Relaxed structures: F-43m CdS(110) on Fm-3m PbSe(100)

3 cells of CdS(110) on 4 of PbSe(100), with [001] along [001]; the film is strained by +4.8% and −1.2% in the plane and −2.4% along its normal. The learned potential PET-MAD placed the film on the substrate, for up to three pairs of terminations. DFT then relaxed up to 6 Å on each side of the interface, with the rest of the substrate held and the rest of the film rigid, and the same atoms of each slab alone.

The strained slab of F-43m CdS(110) alone (33 Cd and 33 S atoms), relaxed in r2SCAN+rVV10:
66
Lattice="4.3452 4.3452 0 -8.6904 8.6904 0 0 0 33.6" pbc="T T F"
S 1.275 5.712 6.585
S -1.621 8.609 6.585
S -4.518 11.506 6.585
Cd 1.882 3.422 7.238
Cd -1.015 6.319 7.238
Cd -3.911 9.216 7.239
Cd -2.029 2.418 8.605
Cd -4.925 5.315 8.605
Cd -7.822 8.212 8.605
S 0.489 2.038 8.767
S -2.408 4.935 8.767
S -5.304 7.832 8.768
S 1.22 5.671 10.706
S -1.676 8.568 10.706
S -4.573 11.465 10.706
Cd 1.595 3.148 10.8
Cd -1.302 6.044 10.8
Cd -4.198 8.941 10.8
S 0.461 2.023 12.756
Cd -2.061 2.397 12.756
S -2.436 4.92 12.756
Cd -4.957 5.293 12.756
S -5.333 7.816 12.756
Cd -7.854 8.19 12.756
Cd 1.56 3.121 14.779
S 1.185 5.644 14.778
Cd -1.336 6.018 14.779
S -1.712 8.541 14.778
Cd -4.233 8.914 14.779
S -4.609 11.437 14.778
S 0.461 2.023 16.801
Cd -2.061 2.397 16.802
S -2.436 4.92 16.801
Cd -4.957 5.293 16.802
S -5.333 7.816 16.801
Cd -7.854 8.19 16.802
Cd 1.56 3.121 18.824
S 1.185 5.644 18.823
Cd -1.336 6.018 18.824
S -1.712 8.541 18.823
Cd -4.233 8.914 18.824
S -4.609 11.437 18.823
S 0.461 2.023 20.846
Cd -2.061 2.397 20.847
S -2.436 4.92 20.846
Cd -4.957 5.293 20.847
S -5.333 7.816 20.846
Cd -7.854 8.19 20.847
Cd 1.594 3.148 22.801
Cd -1.302 6.044 22.801
Cd -4.199 8.941 22.801
S 1.22 5.671 22.896
S -1.677 8.568 22.896
S -4.574 11.465 22.896
S 0.488 2.037 24.833
S -2.409 4.934 24.833
S -5.306 7.831 24.833
Cd -2.029 2.419 24.995
Cd -4.926 5.315 24.995
Cd -7.822 8.212 24.995
Cd 1.881 3.422 26.361
Cd -1.016 6.319 26.361
Cd -3.913 9.216 26.361
S 1.274 5.712 27.015
S -1.623 8.608 27.015
S -4.52 11.505 27.015
